Relaxed point defects in Zr4O5N2 (I4cm)

Each is one defect in a periodic cell, named by the atoms that it adds and removes. Nearby atoms may have rearranged, and its site needn't be the most stable one. Unless it was free, the lattice is the bulk crystal's, which may come from another functional.

O in place of one Zr atom (N16O41Zr31, charge +2, atomic moments summing to 1.4 μB), loosely relaxed in r2SCAN:
88
Lattice="0 0 10.0893 10.2102 0 0 0 10.2102 0" pbc="T T T"
Zr 0.01 0.005 0.058
Zr 5.111 5.115 0.058
Zr 2.339 7.443 0.24
Zr 2.773 2.336 0.327
Zr 7.882 2.776 0.254
Zr 7.442 7.876 0.327
Zr 0.004 5.108 0.411
N 3.702 8.806 1.147
N 6.533 1.426 1.183
N 1.429 3.68 1.156
N 8.786 6.533 1.157
O 1.357 1.048 1.301
O 9.132 1.419 1.296
O 4.064 3.754 1.293
O 6.525 4.027 1.296
O 3.693 6.194 1.292
O 6.154 6.461 1.302
O 1.091 8.797 1.292
O 8.86 9.168 1.293
O 8.993 3.887 1.839
O 1.224 6.328 1.834
O 3.776 1.336 1.933
O 6.442 8.88 1.933
Zr 7.682 0.264 2.549
Zr 5.37 2.576 2.548
Zr 4.841 7.644 2.538
Zr 2.54 9.946 2.538
Zr 0.289 2.485 2.568
Zr 2.625 4.818 2.563
Zr 7.59 5.393 2.568
Zr 9.924 7.729 2.563
O 1.501 1.195 3.881
O 9 1.533 3.861
O 3.908 3.608 3.879
O 6.639 3.894 3.861
O 3.575 6.315 3.852
O 6.301 6.605 3.881
O 1.211 8.68 3.852
O 8.714 9.012 3.879
N 6.216 1.11 3.981
N 1.132 3.972 3.976
N 9.078 6.237 3.977
N 3.996 9.1 3.963
Zr 0.003 -0.001 5.013
Zr 5.105 5.107 5.013
Zr 2.744 7.848 5.237
Zr 7.452 2.346 5.264
Zr 2.335 2.755 5.296
Zr 7.86 7.44 5.297
Zr 10.207 5.101 5.398
Zr 5.106 0 5.453
N 8.819 3.713 6.239
N 1.381 6.486 6.227
O 8.833 1.064 6.318
O 1.052 1.379 6.336
N 3.718 1.387 6.286
O 6.171 3.726 6.318
O 3.718 4.042 6.333
O 6.484 6.156 6.336
O 4.021 6.47 6.31
N 6.492 8.822 6.288
O 9.148 8.822 6.334
O 1.365 9.126 6.31
O 3.812 8.917 6.81
O 6.378 1.272 6.866
O 1.25 3.844 6.87
O 8.95 6.354 6.87
Zr 2.421 0.206 7.527
Zr 4.854 2.705 7.526
Zr 5.311 7.526 7.527
Zr 7.811 9.958 7.526
Zr 9.944 2.502 7.594
Zr 7.607 4.838 7.594
Zr 2.592 5.364 7.59
Zr 0.26 7.695 7.59
N 4.179 0.746 8.946
O 8.771 1.187 8.891
O 1.377 1.519 8.898
O 3.561 3.741 8.887
O 6.293 3.665 8.891
O 3.894 6.538 8.883
O 6.624 6.481 8.899
O 8.845 8.665 8.887
O 1.433 8.999 8.883
N 5.848 9.285 8.947
N 9.086 3.981 9.033
N 1.123 6.227 9.03
O 5.389 0.283 9.228

O in place of one Zr atom (N16O41Zr31, charge +4, atomic moments summing to 1.5 μB), loosely relaxed in r2SCAN:
88
Lattice="0 0 10.0893 10.2102 0 0 0 10.2102 0" pbc="T T T"
Zr 2.856 2.216 0.137
Zr 10.114 5.255 0.171
Zr 2.408 7.392 0.207
Zr 7.522 7.949 0.198
Zr 5.144 10.164 0.364
N 6.569 1.377 1.144
N 8.854 6.493 1.125
N 3.736 8.821 1.114
O 1.46 0.964 1.162
O 4.005 3.769 1.208
O 6.664 4.039 1.212
O 8.904 9.377 1.244
O 3.839 6.243 1.293
O 6.226 6.538 1.263
O 1.102 8.635 1.276
O 9.205 2.003 1.436
O 1.33 5.95 1.614
N 9.405 3.262 1.676
O 3.922 1.255 1.775
O 6.406 8.987 1.805
Zr 5.418 2.611 2.505
Zr 2.906 4.948 2.526
Zr 4.877 7.723 2.541
Zr 2.471 9.945 2.523
Zr 7.716 0.323 2.634
Zr 7.506 5.494 2.613
Zr 9.896 7.758 2.582
O 1.234 3.407 2.682
O 8.845 3.676 2.725
O 8.591 8.875 3.743
O 3.803 3.53 3.806
N 1.006 3.914 3.797
O 6.451 4.056 3.788
O 3.642 6.282 3.838
O 6.355 6.735 3.841
O 1.173 8.655 3.832
N 6.209 1.202 3.948
N 9.122 6.221 3.938
O 1.736 1.044 3.989
O 8.959 1.275 3.98
N 4.012 9.082 3.957
Zr 0.084 0.069 5.006
Zr 5.131 5.097 5.09
Zr 2.438 2.575 5.248
Zr 7.873 7.499 5.246
Zr 7.531 2.265 5.314
Zr 2.792 7.894 5.289
Zr 5.141 10.199 5.382
Zr 10.137 5.179 5.465
N 1.4 6.483 6.137
N 3.739 1.377 6.206
N 8.828 3.722 6.182
N 6.525 8.835 6.194
O 6.199 3.695 6.297
O 3.747 4.032 6.276
O 6.491 6.182 6.304
O 4.026 6.516 6.328
O 9.183 8.847 6.257
O 1.456 9.116 6.336
O 8.878 1.108 6.448
O 1.095 1.343 6.36
O 1.264 3.829 6.691
O 8.979 6.35 6.814
O 6.39 1.255 6.896
O 3.907 8.984 6.872
Zr 4.784 2.643 7.525
Zr 7.592 4.84 7.501
Zr 2.622 5.359 7.509
Zr 0.311 7.748 7.518
Zr 2.519 0.261 7.567
Zr 9.977 2.514 7.57
Zr 5.418 7.62 7.57
Zr 7.765 9.891 7.568
O 6.201 3.637 8.825
O 3.426 3.799 8.83
O 1.276 1.597 8.868
N 1.112 6.245 8.926
O 6.673 6.317 8.881
O 3.932 6.558 8.885
O 9.027 8.606 8.851
O 1.537 9.031 8.896
N 4.02 1.113 9.015
O 8.769 1.142 9.006
N 9.028 3.963 8.985
N 6.268 9.083 8.994
Zr 7.593 2.641 9.946
Zr 5.221 5.22 10.085
Zr 0.172 10.166 10.06

O in place of one Zr atom (N16O41Zr31, charge -2, atomic moments summing to 1.5 μB), loosely relaxed in r2SCAN:
88
Lattice="0 0 10.0893 10.2102 0 0 0 10.2102 0" pbc="T T T"
Zr 5.055 5.063 0.023
Zr 10.175 0.051 0.091
Zr 2.826 2.186 0.192
Zr 7.409 7.898 0.237
Zr 7.934 2.748 0.302
Zr 10.008 5.242 0.27
Zr 2.325 7.418 0.255
Zr 5.126 10.192 0.391
N 1.148 3.599 0.842
O 1.577 0.818 1.055
N 6.511 1.393 1.148
N 8.773 6.581 1.146
N 3.719 8.794 1.137
O 9.16 1.389 1.296
O 3.875 3.695 1.291
O 6.376 4.02 1.312
O 3.695 6.169 1.318
O 6.154 6.49 1.266
O 1.033 8.698 1.306
O 8.806 9.157 1.291
O 8.871 4.005 1.638
O 3.904 1.207 1.844
O 1.189 6.188 1.785
O 6.347 8.962 1.819
O 1.295 3.103 1.996
Zr 7.792 0.341 2.539
Zr 5.378 2.582 2.549
Zr 7.583 5.371 2.513
Zr 4.81 7.611 2.536
Zr 9.882 7.7 2.576
Zr 2.452 9.906 2.555
Zr 2.631 4.856 2.699
O 8.656 8.944 3.821
O 8.923 1.391 3.944
O 3.981 3.57 3.869
O 6.676 3.907 3.858
O 3.579 6.287 3.864
O 6.271 6.619 3.857
O 1.185 8.627 3.857
O 1.679 1.051 3.957
N 6.19 1.145 3.954
N 9.056 6.206 3.961
N 4 9.052 3.968
N 1.347 4.256 4.182
Zr 0.033 0.102 4.98
Zr 5.138 5.089 5.06
Zr 2.306 2.753 5.237
Zr 7.495 2.299 5.259
Zr 7.885 7.453 5.283
Zr 2.77 7.895 5.31
Zr 5.106 0.014 5.396
Zr 0.001 5.13 5.436
N 3.723 1.396 6.216
N 8.805 3.72 6.182
N 1.395 6.547 6.232
N 6.502 8.823 6.195
O 1.051 1.437 6.316
O 6.156 3.704 6.317
O 3.699 4.045 6.327
O 6.502 6.168 6.323
O 4.052 6.503 6.325
O 9.162 8.836 6.3
O 1.413 9.186 6.321
O 8.852 1.075 6.388
O 6.375 1.251 6.867
O 1.224 3.885 6.942
O 8.948 6.381 6.896
O 3.866 8.962 6.883
Zr 2.477 0.306 7.569
Zr 9.907 2.521 7.594
Zr 4.807 2.63 7.561
Zr 7.573 4.799 7.573
Zr 2.594 5.404 7.571
Zr 5.411 7.601 7.582
Zr 0.306 7.778 7.588
Zr 7.74 9.915 7.572
O 1.242 1.58 8.835
O 8.711 1.215 8.915
O 6.261 3.611 8.897
O 3.566 3.885 8.891
N 9.034 4.005 8.95
O 6.627 6.321 8.89
O 3.904 6.603 8.902
O 8.993 8.689 8.893
O 1.557 9.002 8.887
N 4.012 1.106 9.007
N 1.104 6.252 8.992
N 6.224 9.098 8.994

O in place of one Zr atom (N16O41Zr31, charge -4), loosely relaxed in r2SCAN:
88
Lattice="0 0 10.0893 10.2102 0 0 0 10.2102 0" pbc="T T T"
Zr 5.126 5.089 0
Zr 2.905 2.281 0.35
Zr 7.848 2.713 0.264
Zr 0.013 5.087 0.349
Zr 2.394 7.479 0.257
Zr 7.351 7.947 0.312
N 1.445 3.676 1.129
N 8.807 6.492 1.126
O 9.24 1.379 1.235
O 6.528 4.087 1.241
O 3.706 6.117 1.237
O 1.011 8.798 1.233
N 3.658 8.756 1.245
O 1.459 1.024 1.252
N 6.625 1.47 1.332
O 6.143 6.503 1.295
O 8.796 9.151 1.293
O 4.093 3.726 1.353
O 8.992 3.842 1.837
O 1.247 6.335 1.834
O 3.74 1.38 2.122
O 6.469 8.83 2.06
Zr 7.674 0.278 2.539
Zr 0.332 2.456 2.511
Zr 5.433 2.536 2.547
Zr 2.638 4.806 2.538
Zr 7.595 5.394 2.526
Zr 4.797 7.661 2.509
Zr 9.911 7.71 2.518
Zr 2.563 9.891 2.519
O 8.995 1.54 3.832
O 6.685 3.859 3.84
O 3.539 6.326 3.827
O 1.232 8.619 3.819
O 1.425 1.143 3.853
O 3.931 3.672 3.919
O 6.286 6.519 3.886
O 8.774 9 3.888
N 6.239 1.101 4.018
N 1.135 3.96 3.957
N 9.091 6.215 3.96
N 3.986 9.071 3.99
Zr 10.19 0 5.019
Zr 5.11 5.089 5.055
Zr 7.436 2.319 5.285
Zr 2.359 2.77 5.311
Zr 7.88 7.425 5.308
Zr 2.779 7.847 5.254
Zr 0.005 5.082 5.401
Zr 5.099 10.183 5.379
N 3.706 1.365 6.102
N 6.498 8.793 6.124
N 8.81 3.707 6.183
N 1.401 6.479 6.195
O 8.816 1.038 6.304
O 1.049 1.424 6.309
O 6.14 3.682 6.312
O 4.051 6.456 6.295
O 1.371 9.143 6.28
O 3.694 4.006 6.398
O 6.531 6.152 6.364
O 9.138 8.777 6.36
O 6.335 1.217 6.894
O 1.237 3.85 6.89
O 8.981 6.331 6.887
O 3.841 8.925 6.85
Zr 2.454 0.268 7.529
Zr 4.82 2.539 7.633
Zr 9.88 2.461 7.599
Zr 7.6 4.784 7.609
Zr 2.623 5.394 7.606
Zr 5.433 7.613 7.611
Zr 0.316 7.701 7.599
Zr 7.686 9.865 7.622
O 1.602 8.937 8.847
N 3.728 1.054 8.879
O 8.562 1.225 8.872
O 1.033 1.395 8.856
O 6.361 3.587 8.856
O 3.611 3.935 8.948
O 6.597 6.22 8.927
O 3.895 6.655 8.865
O 9.118 8.728 8.917
N 6.358 8.938 8.887
N 9.121 3.977 8.992
N 1.121 6.199 8.998
O 4.833 1.588 9.54
Zr 0.011 10.188 10.082

O in place of one Zr atom (N16O41Zr31, charge -6), loosely relaxed in r2SCAN:
88
Lattice="0 0 10.0893 10.2102 0 0 0 10.2102 0" pbc="T T T"
Zr 2.754 2.367 0.273
Zr 7.846 2.756 0.272
Zr 2.365 7.454 0.275
Zr 7.458 7.841 0.273
Zr 5.105 0 0.373
Zr 0 5.104 0.371
N 6.459 1.396 1.168
N 1.394 3.752 1.167
N 8.816 6.454 1.166
N 3.753 8.814 1.165
O 1.459 1.151 1.313
O 9.055 1.457 1.317
O 4.043 3.709 1.328
O 6.501 4.044 1.329
O 3.71 6.166 1.33
O 6.166 6.501 1.33
O 1.153 8.748 1.317
O 8.751 9.054 1.318
O 3.898 1.222 1.895
O 8.988 3.898 1.894
O 1.22 6.308 1.896
O 6.31 8.988 1.894
Zr 7.787 0.286 2.483
Zr 0.291 2.421 2.479
Zr 9.919 7.784 2.483
Zr 2.422 9.918 2.482
Zr 5.404 2.577 2.569
Zr 2.576 4.802 2.57
Zr 7.634 5.408 2.569
Zr 4.802 7.633 2.57
O 1.528 1.171 3.852
O 9.036 1.529 3.854
O 3.919 3.577 3.892
O 6.632 3.92 3.892
O 3.577 6.288 3.893
O 6.286 6.629 3.893
O 1.169 8.679 3.855
O 8.679 9.036 3.858
N 6.229 1.128 3.97
N 1.125 3.981 3.974
N 9.083 6.227 3.977
N 3.981 9.085 3.971
Zr 5.106 5.104 5.089
Zr -0.001 10.209 5.084
Zr 7.412 2.307 5.321
Zr 2.31 2.797 5.319
Zr 7.898 7.417 5.321
Zr 2.799 7.901 5.317
Zr 5.105 0.002 5.488
Zr 0.004 5.102 5.49
O 8.682 0.945 6.235
O 0.944 1.528 6.232
N 8.837 3.622 6.249
O 9.264 8.682 6.236
O 1.528 9.264 6.234
N 3.621 1.371 6.252
N 1.375 6.59 6.252
N 6.586 8.839 6.251
O 6.159 3.71 6.358
O 3.711 4.05 6.357
O 6.498 6.158 6.358
O 4.051 6.499 6.358
O 6.258 1.257 6.833
O 1.258 3.952 6.832
O 8.952 6.256 6.83
O 3.953 8.952 6.831
Zr 4.76 2.564 7.603
Zr 7.643 4.76 7.605
Zr 2.567 5.445 7.603
Zr 5.45 7.644 7.604
Zr 2.256 0.357 7.735
Zr 9.854 2.255 7.735
Zr 0.355 7.951 7.735
Zr 7.951 9.85 7.734
O 0.002 0.004 8.054
O 8.179 1.458 8.759
O 1.464 2.031 8.758
O 8.749 8.184 8.759
O 2.027 8.746 8.759
O 6.242 3.604 8.93
O 3.607 3.967 8.93
O 6.604 6.242 8.931
O 3.967 6.606 8.929
N 9.085 3.979 9.046
N 1.127 6.23 9.046
N 3.98 1.126 9.052
N 6.229 9.083 9.053
Zr 5.105 5.104 10.078

O in place of one Zr atom (N16O41Zr31, charge +3, atomic moments summing to 0.7 μB), loosely relaxed in r2SCAN:
88
Lattice="0 0 10.0893 10.2102 0 0 0 10.2102 0" pbc="T T T"
Zr 0.011 0.006 0.053
Zr 5.112 5.115 0.053
Zr 2.761 2.348 0.32
Zr 7.868 2.762 0.264
Zr 2.353 7.457 0.255
Zr 7.454 7.865 0.321
Zr 0.004 5.109 0.442
N 6.545 1.438 1.201
N 1.429 3.68 1.167
N 8.787 6.533 1.167
N 3.68 8.784 1.181
O 1.363 1.051 1.292
O 9.147 1.411 1.29
O 4.06 3.746 1.282
O 6.517 4.041 1.289
O 3.702 6.174 1.286
O 6.157 6.467 1.292
O 1.07 8.806 1.286
O 8.853 9.165 1.282
O 8.988 3.882 1.842
O 1.23 6.335 1.835
O 3.784 1.331 1.925
O 6.437 8.888 1.925
Zr 7.693 0.262 2.523
Zr 5.368 2.588 2.522
Zr 4.839 7.635 2.512
Zr 2.531 9.944 2.512
Zr 0.291 2.482 2.569
Zr 2.629 4.817 2.563
Zr 7.588 5.395 2.57
Zr 9.923 7.734 2.563
O 3.573 6.326 3.849
O 1.222 8.678 3.849
O 1.501 1.195 3.875
O 8.992 1.536 3.857
O 3.909 3.609 3.873
O 6.641 3.886 3.857
O 6.301 6.606 3.876
O 8.716 9.014 3.873
N 6.207 1.1 3.991
N 1.132 3.974 3.979
N 9.08 6.236 3.98
N 4.009 9.113 3.982
Zr 0.004 0 5.005
Zr 5.105 5.108 5.004
Zr 2.74 7.844 5.229
Zr 7.459 2.354 5.251
Zr 2.339 2.752 5.29
Zr 7.858 7.444 5.291
Zr 10.207 5.101 5.383
Zr 5.107 0.002 5.496
N 8.817 3.711 6.244
N 1.385 6.49 6.23
O 8.837 1.072 6.314
O 1.054 1.374 6.331
N 3.717 1.387 6.311
O 6.177 3.731 6.314
O 3.725 4.042 6.327
O 6.479 6.158 6.331
O 4.016 6.469 6.309
N 6.492 8.822 6.313
O 9.148 8.83 6.327
O 1.365 9.121 6.309
O 3.813 8.917 6.825
O 6.381 1.276 6.873
O 1.251 3.843 6.864
O 8.949 6.356 6.864
Zr 2.412 0.203 7.526
Zr 4.862 2.712 7.522
Zr 5.308 7.516 7.526
Zr 7.819 9.968 7.522
Zr 9.954 2.487 7.592
Zr 7.592 4.848 7.592
Zr 2.606 5.351 7.59
Zr 0.248 7.71 7.59
O 8.767 1.197 8.888
O 1.371 1.516 8.891
O 3.565 3.738 8.878
O 6.302 3.661 8.887
O 3.883 6.545 8.882
O 6.621 6.475 8.891
O 8.843 8.669 8.878
O 1.439 8.988 8.882
N 4.178 0.746 8.982
N 9.102 3.997 9.036
N 1.104 6.208 9.026
N 5.847 9.282 8.985
O 5.367 0.261 9.269

O in place of one Zr atom (N16O41Zr31, charge +1, atomic moments summing to 0.7 μB), loosely relaxed in r2SCAN:
88
Lattice="0 0 10.0893 10.2102 0 0 0 10.2102 0" pbc="T T T"
Zr 0.011 0.005 0.056
Zr 5.111 5.116 0.056
Zr 2.776 2.332 0.328
Zr 7.864 2.759 0.29
Zr 2.353 7.458 0.275
Zr 7.438 7.88 0.329
Zr 0.002 5.106 0.411
N 6.562 1.456 1.223
N 1.433 3.676 1.154
N 8.782 6.537 1.155
N 3.671 8.776 1.181
O 1.374 1.038 1.293
O 9.17 1.419 1.281
O 4.073 3.737 1.284
O 6.525 4.065 1.281
O 3.692 6.158 1.28
O 6.143 6.478 1.294
O 1.054 8.797 1.281
O 8.843 9.178 1.284
O 8.989 3.883 1.859
O 1.227 6.332 1.851
O 3.767 1.345 1.95
O 6.451 8.871 1.95
Zr 7.658 0.287 2.527
Zr 5.392 2.552 2.527
Zr 4.82 7.669 2.52
Zr 2.565 9.925 2.52
Zr 0.298 2.477 2.567
Zr 2.634 4.808 2.561
Zr 7.582 5.402 2.567
Zr 9.914 7.739 2.561
O 3.573 6.308 3.849
O 1.204 8.678 3.849
O 1.5 1.196 3.882
O 9.009 1.535 3.858
O 3.905 3.607 3.88
O 6.641 3.903 3.858
O 6.302 6.605 3.882
O 8.714 9.01 3.88
N 6.225 1.119 4.004
N 1.133 3.972 3.979
N 9.078 6.238 3.979
N 3.988 9.093 3.985
Zr 0.003 0 5.002
Zr 5.105 5.107 5.001
Zr 2.751 7.856 5.238
Zr 7.446 2.34 5.265
Zr 2.339 2.75 5.29
Zr 7.856 7.444 5.29
Zr 5.106 0.001 5.436
Zr 10.206 5.1 5.398
N 8.823 3.718 6.246
N 1.378 6.482 6.232
O 8.83 1.067 6.315
O 1.05 1.376 6.337
N 3.72 1.385 6.285
O 6.172 3.724 6.315
O 3.722 4.045 6.333
O 6.481 6.154 6.336
O 4.019 6.474 6.308
N 6.49 8.824 6.286
O 9.15 8.826 6.334
O 1.37 9.124 6.308
O 3.812 8.917 6.827
O 6.38 1.274 6.878
O 1.256 3.836 6.862
O 8.942 6.361 6.862
Zr 2.423 0.206 7.526
Zr 4.854 2.704 7.525
Zr 5.312 7.527 7.526
Zr 7.811 9.959 7.524
Zr 9.941 2.508 7.596
Zr 7.613 4.835 7.596
Zr 2.586 5.364 7.592
Zr 0.26 7.69 7.591
N 4.182 0.747 8.948
O 8.767 1.186 8.885
O 1.38 1.519 8.894
O 3.558 3.736 8.881
O 6.292 3.66 8.885
O 3.889 6.543 8.878
O 6.624 6.484 8.895
O 8.84 8.663 8.882
O 1.438 8.994 8.878
N 5.85 9.286 8.949
N 9.104 3.999 9.03
N 1.102 6.206 9.025
O 5.394 0.287 9.225

O in place of one Zr atom (N16O41Zr31, charge -1, atomic moments summing to 0.8 μB), loosely relaxed in r2SCAN:
88
Lattice="0 0 10.0893 10.2102 0 0 0 10.2102 0" pbc="T T T"
Zr 5.073 5.083 0.001
Zr 10.178 0.063 0.095
Zr 2.823 2.202 0.176
Zr 2.329 7.423 0.24
Zr 7.426 7.9 0.219
Zr 7.924 2.745 0.286
Zr 10.042 5.216 0.302
Zr 5.134 10.194 0.386
O 1.557 0.868 1.084
N 6.509 1.397 1.145
N 8.799 6.572 1.122
N 3.721 8.803 1.132
N 1.119 3.564 1.197
O 9.152 1.399 1.29
O 3.843 3.696 1.296
O 6.348 4.023 1.306
O 3.72 6.185 1.292
O 6.172 6.497 1.26
O 1.045 8.708 1.3
O 8.817 9.159 1.282
O 8.84 4.007 1.622
O 3.901 1.212 1.832
O 1.212 6.188 1.779
O 6.359 8.967 1.807
O 1 3.06 2.309
Zr 7.798 0.347 2.531
Zr 5.372 2.578 2.544
Zr 7.572 5.372 2.502
Zr 4.826 7.632 2.524
Zr 2.456 9.916 2.541
Zr 9.889 7.711 2.567
Zr 2.7 4.882 2.655
O 3.591 6.28 3.841
O 8.649 8.934 3.807
N 6.195 1.151 3.95
O 8.938 1.382 3.942
O 3.974 3.577 3.87
O 6.675 3.914 3.853
N 9.062 6.2 3.945
O 6.279 6.627 3.854
O 1.179 8.646 3.852
O 1.707 1.065 3.977
N 3.999 9.053 3.963
N 1.307 4.216 4.086
Zr 0.026 0.089 4.982
Zr 5.159 5.086 5.061
Zr 7.499 2.297 5.253
Zr 2.34 2.69 5.256
Zr 7.875 7.461 5.265
Zr 2.77 7.904 5.302
Zr 5.115 0.01 5.392
Zr 10.167 5.145 5.437
N 3.726 1.392 6.223
N 8.812 3.722 6.18
N 1.39 6.521 6.197
N 6.504 8.824 6.189
O 1.059 1.402 6.337
O 6.171 3.702 6.317
O 3.715 4.041 6.321
O 6.504 6.168 6.325
O 4.045 6.508 6.306
O 9.165 8.839 6.288
O 1.419 9.164 6.326
O 8.851 1.083 6.385
O 1.243 3.867 6.849
O 6.372 1.25 6.861
O 8.951 6.377 6.873
O 3.868 8.969 6.879
Zr 2.479 0.295 7.58
Zr 9.916 2.517 7.59
Zr 4.818 2.634 7.562
Zr 7.583 4.801 7.576
Zr 2.6 5.397 7.554
Zr 5.406 7.604 7.576
Zr 0.298 7.767 7.582
Zr 7.745 9.916 7.57
O 1.264 1.639 8.85
O 8.727 1.206 8.908
O 6.272 3.61 8.892
O 3.556 3.885 8.893
N 9.064 4.003 8.948
O 6.615 6.311 8.889
O 3.899 6.61 8.882
O 8.99 8.674 8.879
O 1.541 9.018 8.888
N 4.008 1.115 9.014
N 1.114 6.24 8.977
N 6.227 9.095 8.986

O in place of one Zr atom (N16O41Zr31, charge -3, atomic moments summing to 0.7 μB), loosely relaxed in r2SCAN:
88
Lattice="0 0 10.0893 10.2102 0 0 0 10.2102 0" pbc="T T T"
Zr 5.067 5.052 0.021
Zr 10.177 0.039 0.089
Zr 10.007 5.235 0.245
Zr 2.75 2.251 0.261
Zr 7.952 2.744 0.309
Zr 2.318 7.414 0.266
Zr 7.392 7.9 0.258
Zr 5.095 0 0.39
N 1.322 3.784 0.598
O 1.574 0.773 1.047
N 3.71 8.79 1.145
N 6.508 1.39 1.151
N 8.755 6.586 1.167
O 9.158 1.379 1.305
O 3.967 3.696 1.286
O 6.425 4.019 1.3
O 3.678 6.155 1.313
O 6.141 6.486 1.276
O 1.016 8.686 1.311
O 8.795 9.155 1.292
O 8.908 4.003 1.635
O 1.402 3.169 1.797
O 1.18 6.215 1.811
O 6.337 8.959 1.831
O 3.899 1.205 1.888
Zr 7.786 0.332 2.543
Zr 5.39 2.587 2.547
Zr 7.602 5.363 2.51
Zr 4.795 7.593 2.541
Zr 9.874 7.69 2.579
Zr 2.448 9.909 2.559
Zr 2.585 4.814 2.663
O 8.638 8.932 3.824
O 3.975 3.559 3.864
O 6.669 3.898 3.856
O 3.575 6.274 3.86
O 6.273 6.617 3.86
O 1.176 8.637 3.87
O 1.67 1.054 3.956
N 6.191 1.135 3.967
O 8.919 1.379 3.953
N 9.058 6.195 3.973
N 3.996 9.043 3.977
N 1.357 4.252 4.208
Zr 0.037 0.102 4.987
Zr 5.114 5.082 5.052
Zr 2.306 2.756 5.228
Zr 7.489 2.29 5.269
Zr 7.88 7.441 5.285
Zr 2.765 7.892 5.318
Zr 5.098 0.008 5.405
Zr 0.013 5.123 5.443
N 3.724 1.39 6.223
N 8.803 3.713 6.181
N 1.393 6.55 6.235
N 6.499 8.816 6.202
O 1.049 1.441 6.317
O 6.149 3.694 6.314
O 3.691 4.045 6.323
O 6.49 6.16 6.324
O 4.048 6.502 6.329
O 9.159 8.833 6.299
O 1.416 9.19 6.332
O 8.848 1.069 6.398
O 6.372 1.242 6.874
O 8.94 6.378 6.901
O 3.863 8.96 6.896
O 1.22 3.887 6.971
Zr 2.485 0.32 7.596
Zr 9.905 2.513 7.605
Zr 4.799 2.624 7.581
Zr 7.565 4.79 7.565
Zr 2.596 5.407 7.582
Zr 5.407 7.597 7.593
Zr 0.305 7.781 7.588
Zr 7.734 9.905 7.581
O 1.207 1.56 8.841
O 8.696 1.206 8.92
O 6.279 3.595 8.894
O 3.622 3.926 8.875
N 9.024 3.999 8.942
O 6.627 6.315 8.893
O 3.899 6.627 8.906
O 8.983 8.677 8.894
O 1.542 9.01 8.895
N 3.999 1.12 9.017
N 1.102 6.275 8.983
N 6.213 9.097 9.001

N in place of one Zr atom (N17O40Zr31, charge +1), loosely relaxed in r2SCAN:
88
Lattice="0 0 10.0893 10.2102 0 0 0 10.2102 0" pbc="T T T"
Zr 10.209 -0.001 0.059
Zr 5.105 5.103 0.059
Zr 7.848 2.742 0.301
Zr 2.365 7.471 0.303
Zr 2.728 2.375 0.354
Zr 0.001 5.104 0.366
Zr 7.481 7.832 0.356
N 6.533 1.427 1.213
N 1.412 3.693 1.158
N 8.8 6.515 1.157
N 3.68 8.785 1.213
O 1.351 1.038 1.291
O 9.16 1.415 1.269
O 4.066 3.753 1.29
O 6.522 4.054 1.267
O 3.689 6.154 1.268
O 6.143 6.455 1.291
O 1.05 8.795 1.269
O 8.859 9.171 1.289
O 8.982 3.876 1.848
O 1.229 6.333 1.847
O 3.699 1.405 1.973
O 6.51 8.804 1.972
Zr 7.627 0.287 2.497
Zr 5.393 2.521 2.498
Zr 4.817 7.689 2.497
Zr 2.584 9.92 2.499
Zr 0.278 2.474 2.569
Zr 2.63 4.827 2.569
Zr 7.58 5.383 2.568
Zr 9.932 7.735 2.569
O 8.995 1.541 3.84
O 6.646 3.891 3.841
O 3.563 6.318 3.84
O 1.214 8.667 3.842
O 1.484 1.195 3.881
O 3.909 3.619 3.881
O 6.301 6.588 3.881
O 8.724 9.013 3.88
N 6.214 1.108 4.019
N 1.13 3.973 3.975
N 9.079 6.235 3.975
N 3.998 9.103 4.02
Zr 10.209 0.001 4.965
Zr 5.106 5.104 4.966
Zr 7.448 2.343 5.245
Zr 2.763 7.866 5.24
Zr 2.343 2.762 5.28
Zr 7.867 7.447 5.281
Zr 0.001 5.106 5.39
Zr 5.106 0 5.454
N 8.827 3.72 6.23
N 1.386 6.491 6.232
O 8.831 1.071 6.286
O 1.04 1.383 6.326
N 3.713 1.39 6.312
O 6.177 3.724 6.287
O 3.722 4.064 6.325
O 6.489 6.144 6.326
O 4.034 6.485 6.287
N 6.496 8.818 6.312
O 9.17 8.827 6.325
O 1.38 9.139 6.286
O 6.38 1.274 6.928
O 1.26 3.843 6.859
O 8.948 6.365 6.86
O 3.831 8.936 6.929
Zr 2.36 0.236 7.489
Zr 4.868 2.745 7.489
Zr 5.342 7.464 7.488
Zr 7.852 9.973 7.488
Zr 9.939 2.536 7.605
Zr 7.641 4.832 7.604
Zr 2.57 5.373 7.604
Zr 0.269 7.674 7.605
O 8.78 1.176 8.868
O 1.403 1.54 8.879
O 3.564 3.707 8.88
O 6.282 3.673 8.867
O 3.924 6.539 8.867
O 6.646 6.506 8.88
O 8.812 8.667 8.879
O 1.433 9.029 8.867
N 9.097 3.993 9.006
N 1.115 6.218 9.007
N 4.282 0.84 9.125
N 5.945 9.389 9.124
N 5.114 0.008 9.192
